Relaxed structures from a DFT study of Al at the Σ5 (001) twist grain boundary in fcc Ir

They can include metastable forms and reference structures, such as a clean host or a free molecule. Learned potentials proposed many of the starting structures, and made any amorphous part.

A periodic cell (AlIr139), relaxed in r2SCAN with the first 20 atoms held:
140
Lattice="6.0794 6.0794 0 -6.0794 6.0794 0 -1.2228 -2.4329 27.4378" pbc="T T T"
Ir -0.001 0.001 0.864
Ir -0.001 6.08 0.864
Ir -1.23 2.445 1.172
Ir 1.23 3.635 1.172
Ir -2.444 4.85 1.172
Ir 3.635 4.849 1.172
Ir -3.634 7.31 1.171
Ir 2.445 7.31 1.171
Ir -1.23 8.524 1.172
Ir 1.23 9.714 1.172
Ir -1.815 -0.624 26.271
Ir -0.621 1.839 26.271
Ir -3.026 3.052 26.274
Ir 3.053 3.052 26.274
Ir -5.492 4.243 26.271
Ir 0.587 4.243 26.271
Ir -1.815 5.455 26.271
Ir -0.621 7.919 26.271
Ir -4.259 6.686 26.572
Ir 1.82 6.686 26.572
Ir 0.606 1.812 3.002
Ir -3.04 3.041 3.041
Ir 3.04 3.041 3.042
Ir -0.605 4.27 3.003
Ir -4.267 5.474 3.003
Ir 1.812 5.473 3.004
Ir -1.811 6.687 3.003
Ir 4.269 6.687 3.003
Ir 0.606 7.891 3.002
Ir -0.605 10.348 3.003
Ir 0 0.001 4.943
Ir -1.204 2.436 4.942
Ir 1.204 3.647 4.942
Ir -2.435 4.877 4.942
Ir 3.645 4.878 4.942
Ir -0.001 6.081 4.945
Ir -3.645 7.286 4.942
Ir 2.434 7.287 4.94
Ir -1.205 8.515 4.944
Ir 1.204 9.726 4.941
Ir 0.622 1.823 6.864
Ir -3.04 3.043 6.865
Ir 3.038 3.042 6.866
Ir -0.623 4.26 6.866
Ir -4.26 5.458 6.867
Ir 1.822 5.462 6.866
Ir -1.823 6.703 6.866
Ir 4.258 6.705 6.864
Ir 0.623 7.904 6.864
Ir -0.625 10.341 6.866
Ir 0.001 0.002 8.789
Ir -1.207 2.436 8.788
Ir 1.202 3.648 8.789
Ir -2.434 4.877 8.793
Ir 3.645 4.881 8.789
Ir -0.002 6.082 8.787
Ir -3.648 7.284 8.789
Ir 2.434 7.291 8.789
Ir -1.206 8.518 8.786
Ir 1.203 9.727 8.79
Ir -1.81 0.612 10.732
Ir 0.602 1.821 10.725
Ir -3.045 3.036 10.69
Ir 3.038 3.042 10.684
Ir -0.611 4.282 10.739
Ir -4.277 5.476 10.73
Ir 1.815 5.478 10.72
Ir -1.81 6.686 10.729
Ir 0.605 7.894 10.727
Ir -0.609 10.349 10.729
Ir 1.234 3.646 12.545
Ir -1.23 2.462 12.56
Ir -4.848 3.629 12.563
Ir 3.628 4.847 12.56
Ir -2.457 4.862 12.581
Ir -3.63 7.316 12.551
Ir 2.446 7.316 12.557
Ir -1.235 8.518 12.551
Ir -0.003 0 12.84
Ir -0.033 6.062 12.883
Ir -3.03 3.04 14.625
Ir 3.062 3.01 14.604
Ir -0.612 1.814 14.896
Ir -5.477 4.285 14.895
Ir 0.614 4.267 14.887
Al -1.785 5.499 14.868
Ir 4.274 5.482 14.893
Ir -4.295 6.662 14.865
Ir 1.795 6.652 14.877
Ir -0.576 7.896 14.882
Ir -2.443 1.228 16.717
Ir 1.227 2.421 16.711
Ir -1.238 3.653 16.694
Ir 2.426 4.841 16.721
Ir -3.644 4.854 16.713
Ir -2.43 7.295 16.702
Ir 1.232 8.505 16.712
Ir -1.225 9.716 16.711
Ir -0.001 0.009 16.767
Ir -0.005 6.069 16.76
Ir -3.04 3.04 18.646
Ir -1.838 5.469 18.644
Ir -0.611 7.903 18.645
Ir -1.842 -0.608 18.659
Ir -0.601 1.816 18.668
Ir 3.03 3.044 18.653
Ir -5.483 4.236 18.655
Ir 0.597 4.239 18.65
Ir -4.24 6.677 18.66
Ir 1.838 6.687 18.664
Ir -0.002 -0.001 20.578
Ir -2.438 1.221 20.575
Ir -4.876 2.419 20.579
Ir 1.208 2.421 20.583
Ir -1.221 3.65 20.567
Ir -3.649 4.861 20.575
Ir 2.432 4.852 20.574
Ir -0.002 6.067 20.581
Ir -2.428 7.302 20.574
Ir -1.21 9.732 20.566
Ir -1.825 -0.6 22.501
Ir -0.615 1.813 22.502
Ir -3.055 3.04 22.492
Ir 3.028 3.04 22.494
Ir 0.618 4.249 22.501
Ir -5.463 4.252 22.498
Ir -1.824 5.479 22.5
Ir -4.257 6.685 22.506
Ir 1.822 6.683 22.506
Ir -0.612 7.892 22.5
Ir 0.009 0.001 24.443
Ir -2.449 1.213 24.441
Ir -4.864 2.421 24.444
Ir 1.216 2.421 24.444
Ir -1.223 3.644 24.398
Ir -3.651 4.873 24.436
Ir 2.43 4.871 24.438
Ir 0.008 6.077 24.441
Ir -2.445 7.294 24.439
Ir -1.218 9.725 24.398

A periodic cell (AlIr139), relaxed in r2SCAN with the first 20 atoms held:
140
Lattice="6.0794 6.0794 0 -6.0794 6.0794 0 -1.2228 -2.4329 27.4378" pbc="T T T"
Ir -0.001 0.001 0.864
Ir -0.001 6.08 0.864
Ir -1.23 2.445 1.172
Ir 1.23 3.635 1.172
Ir -2.444 4.85 1.172
Ir 3.635 4.849 1.172
Ir -3.634 7.31 1.171
Ir 2.445 7.31 1.171
Ir -1.23 8.524 1.172
Ir 1.23 9.714 1.172
Ir -1.815 -0.624 26.271
Ir -0.621 1.839 26.271
Ir -3.026 3.052 26.274
Ir 3.053 3.052 26.274
Ir -5.492 4.243 26.271
Ir 0.587 4.243 26.271
Ir -1.815 5.455 26.271
Ir -0.621 7.919 26.271
Ir -4.259 6.686 26.572
Ir 1.82 6.686 26.572
Ir 0.606 1.809 3.002
Ir -3.04 3.039 3.041
Ir 3.039 3.039 3.041
Ir -0.605 4.267 3.003
Ir -4.267 5.472 3.004
Ir 1.812 5.472 3.003
Ir -1.811 6.685 3.003
Ir 4.268 6.685 3.003
Ir 0.606 7.889 3.003
Ir -0.605 10.347 3.002
Ir 0.001 -0.002 4.943
Ir -1.204 2.432 4.942
Ir 1.204 3.643 4.942
Ir -2.435 4.872 4.944
Ir 3.646 4.874 4.942
Ir 0 6.077 4.944
Ir -3.644 7.282 4.941
Ir 2.434 7.282 4.941
Ir -1.205 8.512 4.94
Ir 1.203 9.723 4.942
Ir 0.624 1.818 6.865
Ir -3.039 3.035 6.866
Ir 3.039 3.037 6.864
Ir -0.622 4.254 6.866
Ir -4.26 5.453 6.866
Ir 1.822 5.455 6.866
Ir -1.821 6.699 6.864
Ir 4.258 6.699 6.864
Ir 0.62 7.9 6.866
Ir -0.624 10.335 6.865
Ir 0.002 -0.001 8.789
Ir -1.202 2.429 8.789
Ir 1.206 3.643 8.792
Ir -2.436 4.871 8.786
Ir 3.645 4.87 8.788
Ir 0 6.075 8.787
Ir -3.646 7.28 8.79
Ir 2.433 7.279 8.788
Ir -1.208 8.512 8.79
Ir 1.202 9.722 8.789
Ir -1.818 0.6 10.723
Ir 0.607 1.8 10.731
Ir -3.039 3.032 10.684
Ir 3.046 3.03 10.69
Ir -0.603 4.268 10.729
Ir -4.265 5.468 10.728
Ir 1.803 5.466 10.737
Ir -1.812 6.682 10.725
Ir 0.606 7.89 10.723
Ir -0.608 10.348 10.733
Ir -1.231 2.445 12.548
Ir 2.441 7.308 12.55
Ir -4.843 3.63 12.559
Ir 1.221 3.622 12.579
Ir -2.436 4.837 12.551
Ir 3.621 4.843 12.559
Ir -3.621 7.308 12.568
Ir -1.23 8.52 12.554
Ir 0.004 -0.01 12.842
Ir 0.019 6.045 12.885
Ir -3.015 3.068 14.605
Ir 3.034 3.055 14.626
Ir -0.592 1.79 14.87
Ir -5.489 4.278 14.895
Al 0.575 4.298 14.866
Ir -1.822 5.514 14.877
Ir 4.258 5.475 14.892
Ir -4.294 6.688 14.891
Ir 1.802 6.705 14.888
Ir -0.58 7.883 14.884
Ir -2.429 1.229 16.711
Ir 1.222 2.444 16.71
Ir -1.226 3.658 16.697
Ir 2.421 4.849 16.699
Ir -3.646 4.863 16.716
Ir -2.435 7.312 16.714
Ir 1.236 8.513 16.721
Ir -1.238 9.724 16.713
Ir -0.014 0.005 16.767
Ir 0.003 6.081 16.762
Ir 3.031 3.045 18.647
Ir 0.606 4.248 18.644
Ir -1.832 5.474 18.647
Ir -1.825 -0.595 18.668
Ir -0.606 1.845 18.651
Ir -3.051 3.037 18.653
Ir -5.476 4.244 18.661
Ir -4.244 6.68 18.662
Ir 1.833 6.681 18.655
Ir -0.615 7.924 18.657
Ir -0.01 -0.005 20.579
Ir -2.429 1.227 20.581
Ir -4.864 2.428 20.572
Ir 1.205 2.426 20.575
Ir -1.22 3.658 20.568
Ir -3.651 4.877 20.574
Ir 2.429 4.866 20.576
Ir 0 6.075 20.581
Ir -2.427 7.305 20.578
Ir -1.219 9.726 20.568
Ir -1.827 -0.597 22.501
Ir -0.614 1.816 22.501
Ir -3.053 3.047 22.494
Ir 3.026 3.043 22.492
Ir -5.463 4.253 22.501
Ir 0.617 4.254 22.5
Ir -1.826 5.485 22.5
Ir -4.261 6.689 22.503
Ir 1.822 6.69 22.506
Ir -0.611 7.894 22.501
Ir 0.007 0.002 24.443
Ir -2.449 1.217 24.446
Ir -4.864 2.425 24.438
Ir 1.213 2.423 24.436
Ir -1.221 3.648 24.397
Ir -3.652 4.876 24.439
Ir 2.429 4.871 24.437
Ir 0.01 6.082 24.442
Ir -2.448 7.297 24.447
Ir -1.22 9.726 24.397

A periodic cell (AlIr139), relaxed in r2SCAN with the first 20 atoms held:
140
Lattice="6.0794 6.0794 0 -6.0794 6.0794 0 -1.2228 -2.4329 27.4378" pbc="T T T"
Ir -0.001 0.001 0.864
Ir -0.001 6.08 0.864
Ir -1.23 2.445 1.172
Ir 1.23 3.635 1.172
Ir -2.444 4.85 1.172
Ir 3.635 4.849 1.172
Ir -3.634 7.31 1.171
Ir 2.445 7.31 1.171
Ir -1.23 8.524 1.172
Ir 1.23 9.714 1.172
Ir -1.815 -0.624 26.271
Ir -0.621 1.839 26.271
Ir -3.026 3.052 26.274
Ir 3.053 3.052 26.274
Ir -5.492 4.243 26.271
Ir 0.587 4.243 26.271
Ir -1.815 5.455 26.271
Ir -0.621 7.919 26.271
Ir -4.259 6.686 26.572
Ir 1.82 6.686 26.572
Ir 0.607 1.812 3.003
Ir -3.038 3.041 3.041
Ir 3.041 3.04 3.042
Ir -0.603 4.269 3.003
Ir -4.266 5.474 3.003
Ir 1.813 5.474 3.003
Ir -1.81 6.687 3.003
Ir 4.27 6.687 3.003
Ir 0.607 7.891 3.002
Ir -0.604 10.349 3.003
Ir 0.003 0.003 4.944
Ir -1.202 2.437 4.942
Ir 1.207 3.648 4.942
Ir -2.433 4.877 4.941
Ir 3.647 4.878 4.941
Ir 0.001 6.082 4.944
Ir -3.643 7.287 4.944
Ir 2.437 7.286 4.942
Ir -1.202 8.516 4.943
Ir 1.208 9.727 4.94
Ir 0.625 1.825 6.866
Ir -3.036 3.043 6.865
Ir 3.043 3.045 6.867
Ir -0.621 4.261 6.866
Ir -4.255 5.46 6.864
Ir 1.824 5.46 6.865
Ir -1.817 6.706 6.865
Ir 4.262 6.703 6.866
Ir 0.627 7.903 6.864
Ir -0.617 10.339 6.867
Ir 0.005 0.005 8.787
Ir -1.202 2.436 8.793
Ir 1.206 3.65 8.789
Ir -2.43 4.879 8.79
Ir 3.65 4.88 8.788
Ir 0.003 6.081 8.79
Ir -3.64 7.287 8.786
Ir 2.437 7.288 8.788
Ir -1.198 8.515 8.79
Ir 1.212 9.726 8.789
Ir -1.798 0.613 10.737
Ir 0.608 1.813 10.73
Ir -3.041 3.048 10.689
Ir 3.044 3.045 10.683
Ir -0.603 4.279 10.731
Ir -4.264 5.477 10.725
Ir 1.822 5.48 10.724
Ir -1.81 6.691 10.728
Ir 0.613 7.892 10.734
Ir -0.601 10.349 10.722
Ir 1.239 3.635 12.549
Ir 3.644 4.849 12.546
Ir -1.215 2.458 12.582
Ir -4.841 3.64 12.554
Ir -2.452 4.85 12.565
Ir -3.637 7.32 12.554
Ir 2.465 7.314 12.562
Ir -1.229 8.531 12.559
Ir 0.004 6.085 12.842
Ir -0.013 0.032 12.882
Ir -3.044 3.025 14.623
Ir 3.004 3.012 14.605
Al -0.587 1.777 14.869
Ir -5.514 4.275 14.882
Ir 0.576 4.286 14.868
Ir -1.798 5.471 14.894
Ir 4.264 5.456 14.887
Ir -4.27 6.647 14.877
Ir 1.808 6.685 14.889
Ir -0.606 7.88 14.898
Ir -2.435 1.229 16.699
Ir 1.217 2.421 16.701
Ir -1.231 3.634 16.707
Ir -3.659 4.845 16.714
Ir 2.415 4.85 16.711
Ir -2.448 7.294 16.717
Ir 1.229 8.513 16.715
Ir -1.247 9.724 16.716
Ir -0.014 0 16.76
Ir 0.006 6.076 16.766
Ir -1.846 -0.602 18.648
Ir -0.615 1.83 18.643
Ir -3.044 3.033 18.646
Ir 3.038 3.042 18.653
Ir -5.474 4.234 18.658
Ir 0.596 4.234 18.651
Ir -1.848 5.479 18.655
Ir -4.26 6.685 18.654
Ir 1.813 6.675 18.674
Ir -0.612 7.914 18.66
Ir -0.007 -0.011 20.581
Ir -2.433 1.222 20.575
Ir -4.878 2.43 20.576
Ir 1.202 2.419 20.575
Ir -1.223 3.652 20.567
Ir -3.656 4.863 20.578
Ir 2.426 4.861 20.582
Ir 0.004 6.069 20.579
Ir -2.432 7.292 20.573
Ir -1.233 9.729 20.565
Ir -1.829 -0.6 22.5
Ir -0.617 1.811 22.5
Ir -3.057 3.042 22.492
Ir 3.022 3.039 22.495
Ir 0.613 4.249 22.502
Ir -5.468 4.251 22.5
Ir -1.825 5.48 22.499
Ir -4.26 6.685 22.505
Ir 1.82 6.687 22.507
Ir -0.616 7.892 22.501
Ir 0.005 0 24.441
Ir -2.45 1.217 24.441
Ir -4.867 2.422 24.438
Ir 1.214 2.419 24.438
Ir -1.221 3.646 24.397
Ir -3.652 4.872 24.443
Ir 2.428 4.872 24.442
Ir 0.008 6.08 24.443
Ir -2.449 7.292 24.441
Ir -1.224 9.723 24.398

A periodic cell (AlIr139), relaxed in r2SCAN with the first 20 atoms held:
140
Lattice="6.0794 6.0794 0 -6.0794 6.0794 0 -1.2228 -2.4329 27.4378" pbc="T T T"
Ir -0.001 0.001 0.864
Ir -0.001 6.08 0.864
Ir -1.23 2.445 1.172
Ir 1.23 3.635 1.172
Ir -2.444 4.85 1.172
Ir 3.635 4.849 1.172
Ir -3.634 7.31 1.171
Ir 2.445 7.31 1.171
Ir -1.23 8.524 1.172
Ir 1.23 9.714 1.172
Ir -1.815 -0.624 26.271
Ir -0.621 1.839 26.271
Ir -3.026 3.052 26.274
Ir 3.053 3.052 26.274
Ir -5.492 4.243 26.271
Ir 0.587 4.243 26.271
Ir -1.815 5.455 26.271
Ir -0.621 7.919 26.271
Ir -4.259 6.686 26.572
Ir 1.82 6.686 26.572
Ir 0.607 1.809 3.002
Ir -3.039 3.039 3.042
Ir 3.041 3.039 3.041
Ir -0.604 4.267 3.003
Ir -4.265 5.473 3.004
Ir 1.814 5.473 3.003
Ir -1.809 6.685 3.003
Ir 4.27 6.686 3.004
Ir 0.608 7.89 3.002
Ir -0.603 10.347 3.002
Ir 0.004 -0.002 4.945
Ir -1.2 2.433 4.942
Ir 1.207 3.644 4.942
Ir -2.431 4.874 4.942
Ir 3.649 4.872 4.941
Ir 0.004 6.079 4.943
Ir -3.641 7.283 4.942
Ir 2.438 7.282 4.942
Ir -1.201 8.513 4.941
Ir 1.208 9.724 4.944
Ir 0.626 1.82 6.866
Ir -3.033 3.038 6.866
Ir 3.044 3.037 6.865
Ir -0.619 4.256 6.865
Ir -4.253 5.456 6.867
Ir 1.825 5.454 6.865
Ir -1.816 6.701 6.866
Ir 4.261 6.697 6.866
Ir 0.629 7.897 6.865
Ir -0.619 10.335 6.865
Ir 0.006 -0.003 8.787
Ir -1.198 2.43 8.789
Ir 1.212 3.643 8.788
Ir -2.428 4.875 8.789
Ir 3.649 4.867 8.79
Ir 0.003 6.078 8.79
Ir -3.642 7.282 8.793
Ir 2.438 7.278 8.79
Ir -1.198 8.511 8.79
Ir 1.211 9.72 8.786
Ir -1.81 0.602 10.72
Ir 0.616 1.799 10.739
Ir -3.031 3.037 10.684
Ir 3.051 3.042 10.691
Ir -0.597 4.26 10.724
Ir -4.265 5.474 10.729
Ir 1.814 5.468 10.732
Ir -1.799 6.682 10.73
Ir 0.615 7.89 10.73
Ir -0.6 10.345 10.727
Ir -1.225 2.436 12.545
Ir -2.444 4.841 12.55
Ir -4.836 3.643 12.552
Ir 1.238 3.62 12.56
Ir 3.64 4.843 12.554
Ir -3.616 7.297 12.585
Ir 2.458 7.311 12.562
Ir -1.223 8.531 12.563
Ir 0.012 6.076 12.841
Ir 0.041 0.016 12.885
Ir 3.019 3.041 14.624
Ir -3.073 3.068 14.605
Ir -0.63 1.811 14.89
Ir -5.518 4.261 14.88
Ir 0.597 4.263 14.894
Ir -1.796 5.498 14.866
Ir 4.273 5.507 14.879
Al -4.306 6.66 14.869
Ir 1.794 6.679 14.892
Ir -0.617 7.873 14.897
Ir -2.441 1.236 16.722
Ir 1.226 2.426 16.697
Ir -1.237 3.657 16.709
Ir 2.428 4.849 16.716
Ir -3.662 4.862 16.703
Ir -2.451 7.303 16.712
Ir 1.216 8.52 16.713
Ir -1.242 9.731 16.709
Ir -0.004 0.012 16.76
Ir -0.007 6.072 16.766
Ir 3.027 3.039 18.645
Ir -5.477 4.253 18.645
Ir -1.85 -0.608 18.657
Ir -0.608 1.838 18.65
Ir -3.044 3.033 18.653
Ir 0.592 4.262 18.669
Ir -1.851 5.481 18.653
Ir -4.253 6.689 18.652
Ir 1.83 6.687 18.667
Ir -0.607 7.921 18.654
Ir -0.006 -0.004 20.581
Ir -2.436 1.235 20.573
Ir -4.887 2.424 20.574
Ir 1.203 2.426 20.575
Ir -1.225 3.656 20.575
Ir -3.655 4.865 20.575
Ir 2.434 4.867 20.576
Ir -0.004 6.065 20.579
Ir -2.434 7.305 20.574
Ir -1.223 9.738 20.571
Ir -1.827 -0.594 22.501
Ir -0.618 1.817 22.501
Ir -3.06 3.046 22.495
Ir 3.025 3.045 22.492
Ir -5.467 4.252 22.499
Ir 0.616 4.252 22.502
Ir -1.829 5.483 22.501
Ir -4.262 6.689 22.505
Ir 1.819 6.69 22.506
Ir -0.617 7.892 22.499
Ir 0.006 0.003 24.442
Ir -2.451 1.217 24.442
Ir -4.867 2.422 24.439
Ir 1.216 2.424 24.438
Ir -1.222 3.646 24.402
Ir -3.653 4.873 24.437
Ir 2.428 4.875 24.437
Ir 0.007 6.08 24.443
Ir -2.449 7.294 24.44
Ir -1.223 9.726 24.402

A periodic cell (AlIr139), relaxed in r2SCAN with the first 20 atoms held:
140
Lattice="6.0794 6.0794 0 -6.0794 6.0794 0 -1.2228 -2.4329 27.4378" pbc="T T T"
Ir -0.001 0.001 0.864
Ir -0.001 6.08 0.864
Ir -1.23 2.445 1.172
Ir 1.23 3.635 1.172
Ir -2.444 4.85 1.172
Ir 3.635 4.849 1.172
Ir -3.634 7.31 1.171
Ir 2.445 7.31 1.171
Ir -1.23 8.524 1.172
Ir 1.23 9.714 1.172
Ir -1.815 -0.624 26.271
Ir -0.621 1.839 26.271
Ir -3.026 3.052 26.274
Ir 3.053 3.052 26.274
Ir -5.492 4.243 26.271
Ir 0.587 4.243 26.271
Ir -1.815 5.455 26.271
Ir -0.621 7.919 26.271
Ir -4.259 6.686 26.572
Ir 1.82 6.686 26.572
Ir 0.604 1.81 3.001
Ir -3.04 3.041 3.042
Ir 3.039 3.038 3.043
Ir -0.604 4.266 3.004
Ir -4.268 5.472 2.998
Ir 1.811 5.473 2.998
Ir -1.809 6.685 3.004
Ir 4.265 6.686 3.004
Ir 0.606 7.892 3.004
Ir -0.608 10.347 3.005
Ir -0.003 -0.002 4.943
Ir -1.206 2.432 4.942
Ir 1.204 3.641 4.943
Ir -2.434 4.875 4.94
Ir 3.643 4.874 4.942
Ir 0.001 6.077 4.946
Ir -3.647 7.282 4.942
Ir 2.434 7.285 4.944
Ir -1.206 8.513 4.942
Ir 1.203 9.724 4.941
Ir 0.618 1.81 6.869
Ir -3.041 3.047 6.871
Ir 3.038 3.036 6.868
Ir -0.614 4.255 6.868
Ir -4.26 5.455 6.861
Ir 1.822 5.455 6.863
Ir -1.822 6.699 6.866
Ir 4.247 6.7 6.868
Ir 0.621 7.899 6.867
Ir -0.624 10.336 6.868
Ir 0.003 0.005 8.782
Ir -1.202 2.431 8.782
Ir 1.197 3.649 8.784
Ir -2.443 4.859 8.773
Ir 3.647 4.866 8.796
Ir -0.005 6.082 8.789
Ir -3.641 7.279 8.792
Ir 2.439 7.276 8.786
Ir -1.205 8.509 8.797
Ir 1.195 9.72 8.79
Ir -1.819 0.598 10.726
Ir 0.605 1.799 10.721
Ir -3.042 3.049 10.677
Ir 3.043 3.029 10.681
Ir -0.601 4.274 10.726
Ir -4.271 5.463 10.73
Ir 1.805 5.469 10.728
Ir -1.806 6.688 10.742
Ir 0.596 7.893 10.732
Ir -0.615 10.34 10.742
Ir -1.234 2.442 12.546
Ir -2.435 4.855 12.547
Ir 2.436 7.327 12.546
Ir -4.829 3.623 12.574
Ir 1.239 3.613 12.559
Ir 3.606 4.858 12.562
Ir -3.657 7.309 12.552
Al -1.26 8.541 12.574
Ir -0.024 -0.031 12.838
Ir -0.012 6.08 12.82
Ir -3.037 3.042 14.603
Ir 3.07 3.024 14.562
Ir -0.597 1.806 14.884
Ir -5.489 4.276 14.893
Ir 0.593 4.276 14.885
Ir -1.809 5.501 14.879
Ir 4.277 5.479 14.887
Ir -4.278 6.685 14.891
Ir 1.804 6.667 14.873
Ir -0.588 7.902 14.861
Ir -2.434 1.224 16.714
Ir 1.225 2.436 16.717
Ir -1.232 3.652 16.704
Ir -3.647 4.863 16.719
Ir 2.429 4.858 16.716
Ir -2.433 7.317 16.705
Ir 1.234 8.514 16.71
Ir -1.232 9.726 16.709
Ir 0.002 0.004 16.76
Ir 0.004 6.078 16.753
Ir -3.045 3.041 18.644
Ir 3.038 3.042 18.647
Ir -0.609 7.914 18.648
Ir -1.837 -0.601 18.655
Ir -0.608 1.839 18.651
Ir -5.474 4.245 18.652
Ir 0.603 4.251 18.651
Ir -1.836 5.477 18.653
Ir -4.246 6.688 18.66
Ir 1.833 6.687 18.658
Ir 0.001 -0.005 20.583
Ir -2.427 1.228 20.576
Ir -4.872 2.424 20.576
Ir 1.206 2.427 20.576
Ir -1.22 3.658 20.57
Ir -3.65 4.865 20.577
Ir 2.429 4.866 20.578
Ir -0.001 6.075 20.585
Ir -2.428 7.306 20.575
Ir -1.218 9.736 20.568
Ir -1.824 -0.596 22.498
Ir -0.613 1.816 22.5
Ir -3.053 3.044 22.494
Ir 3.027 3.045 22.493
Ir -5.463 4.254 22.5
Ir 0.617 4.254 22.502
Ir -1.825 5.483 22.5
Ir -4.256 6.69 22.506
Ir 1.823 6.689 22.506
Ir -0.613 7.895 22.501
Ir 0.008 0.002 24.443
Ir -2.448 1.216 24.441
Ir -4.864 2.424 24.439
Ir 1.215 2.423 24.438
Ir -1.221 3.646 24.398
Ir -3.65 4.874 24.438
Ir 2.429 4.874 24.438
Ir 0.008 6.081 24.443
Ir -2.448 7.297 24.441
Ir -1.22 9.726 24.398

A periodic cell (AlIr139), relaxed in r2SCAN with the first 20 atoms held:
140
Lattice="6.0794 6.0794 0 -6.0794 6.0794 0 -1.2228 -2.4329 27.4378" pbc="T T T"
Ir -0.001 0.001 0.864
Ir -0.001 6.08 0.864
Ir -1.23 2.445 1.172
Ir 1.23 3.635 1.172
Ir -2.444 4.85 1.172
Ir 3.635 4.849 1.172
Ir -3.634 7.31 1.171
Ir 2.445 7.31 1.171
Ir -1.23 8.524 1.172
Ir 1.23 9.714 1.172
Ir -1.815 -0.624 26.271
Ir -0.621 1.839 26.271
Ir -3.026 3.052 26.274
Ir 3.053 3.052 26.274
Ir -5.492 4.243 26.271
Ir 0.587 4.243 26.271
Ir -1.815 5.455 26.271
Ir -0.621 7.919 26.271
Ir -4.259 6.686 26.572
Ir 1.82 6.686 26.572
Ir 0.608 1.808 2.996
Ir -3.039 3.039 3.042
Ir 3.042 3.039 3.044
Ir -0.604 4.265 3.002
Ir -4.263 5.472 3.005
Ir 1.814 5.47 3.006
Ir -1.808 6.684 3.003
Ir 4.268 6.686 3.005
Ir 0.607 7.889 2.998
Ir -0.603 10.349 3.003
Ir 0.003 0 4.946
Ir -1.203 2.432 4.944
Ir 1.207 3.642 4.943
Ir -2.431 4.873 4.941
Ir 3.649 4.872 4.942
Ir 0.005 6.074 4.944
Ir -3.639 7.283 4.941
Ir 2.438 7.282 4.94
Ir -1.2 8.511 4.942
Ir 1.206 9.725 4.941
Ir 0.628 1.82 6.863
Ir -3.045 3.038 6.871
Ir 3.045 3.036 6.868
Ir -0.619 4.245 6.868
Ir -4.253 5.464 6.867
Ir 1.825 5.454 6.867
Ir -1.807 6.696 6.869
Ir 4.262 6.698 6.867
Ir 0.627 7.898 6.859
Ir -0.618 10.335 6.866
Ir 0.001 -0.007 8.788
Ir -1.194 2.437 8.786
Ir 1.216 3.646 8.795
Ir -2.43 4.875 8.782
Ir 3.653 4.872 8.797
Ir -0.003 6.081 8.782
Ir -3.647 7.273 8.784
Ir 2.441 7.272 8.79
Ir -1.198 8.516 8.793
Ir 1.224 9.714 8.773
Ir -1.811 0.594 10.73
Ir 0.613 1.803 10.729
Ir -3.046 3.035 10.676
Ir 3.053 3.039 10.682
Ir -0.594 4.259 10.728
Ir -4.271 5.476 10.725
Ir 1.821 5.463 10.738
Ir -1.796 6.683 10.721
Ir 0.62 7.887 10.732
Ir -0.607 10.351 10.743
Ir -1.241 2.431 12.546
Ir -4.852 3.643 12.548
Ir -2.441 4.839 12.546
Ir 1.224 3.606 12.562
Al 3.62 4.816 12.571
Ir -3.607 7.316 12.56
Ir 2.464 7.325 12.575
Ir -1.225 8.497 12.554
Ir 0.001 -0.019 12.817
Ir 0.035 6.049 12.838
Ir -3.047 3.048 14.603
Ir 3.05 3.073 14.562
Ir -0.598 1.811 14.88
Ir -5.507 4.274 14.88
Ir 0.596 4.28 14.889
Ir -1.812 5.491 14.88
Ir 4.252 5.499 14.855
Ir -4.285 6.678 14.882
Ir 1.794 6.674 14.888
Ir -0.612 7.888 14.897
Ir -2.442 1.234 16.712
Ir 1.221 2.434 16.714
Ir -1.234 3.652 16.709
Ir -3.661 4.854 16.709
Ir 2.425 4.854 16.713
Ir -2.445 7.305 16.719
Ir 1.215 8.517 16.716
Ir -1.247 9.735 16.699
Ir -0.002 0.01 16.753
Ir -0.006 6.086 16.76
Ir -1.842 -0.603 18.648
Ir -3.048 3.041 18.645
Ir 3.03 3.043 18.647
Ir -0.614 1.837 18.651
Ir -5.481 4.249 18.653
Ir 0.596 4.248 18.654
Ir -1.847 5.477 18.651
Ir -4.257 6.686 18.658
Ir 1.828 6.689 18.66
Ir -0.615 7.917 18.652
Ir -0.007 -0.005 20.584
Ir -2.432 1.228 20.575
Ir -4.877 2.425 20.577
Ir 1.201 2.425 20.578
Ir -1.226 3.659 20.57
Ir -3.656 4.865 20.577
Ir 2.425 4.867 20.576
Ir -0.007 6.076 20.582
Ir -2.436 7.305 20.575
Ir -1.224 9.736 20.568
Ir -1.829 -0.596 22.5
Ir -0.617 1.815 22.502
Ir -3.056 3.045 22.494
Ir 3.022 3.044 22.494
Ir -5.466 4.253 22.5
Ir 0.613 4.254 22.498
Ir -1.829 5.483 22.5
Ir -4.262 6.69 22.507
Ir 1.819 6.689 22.505
Ir -0.617 7.896 22.501
Ir 0.007 0.001 24.443
Ir -2.451 1.216 24.441
Ir -4.866 2.423 24.439
Ir 1.214 2.424 24.439
Ir -1.222 3.646 24.398
Ir -3.652 4.873 24.438
Ir 2.427 4.874 24.437
Ir 0.006 6.081 24.443
Ir -2.45 7.295 24.441
Ir -1.222 9.726 24.398
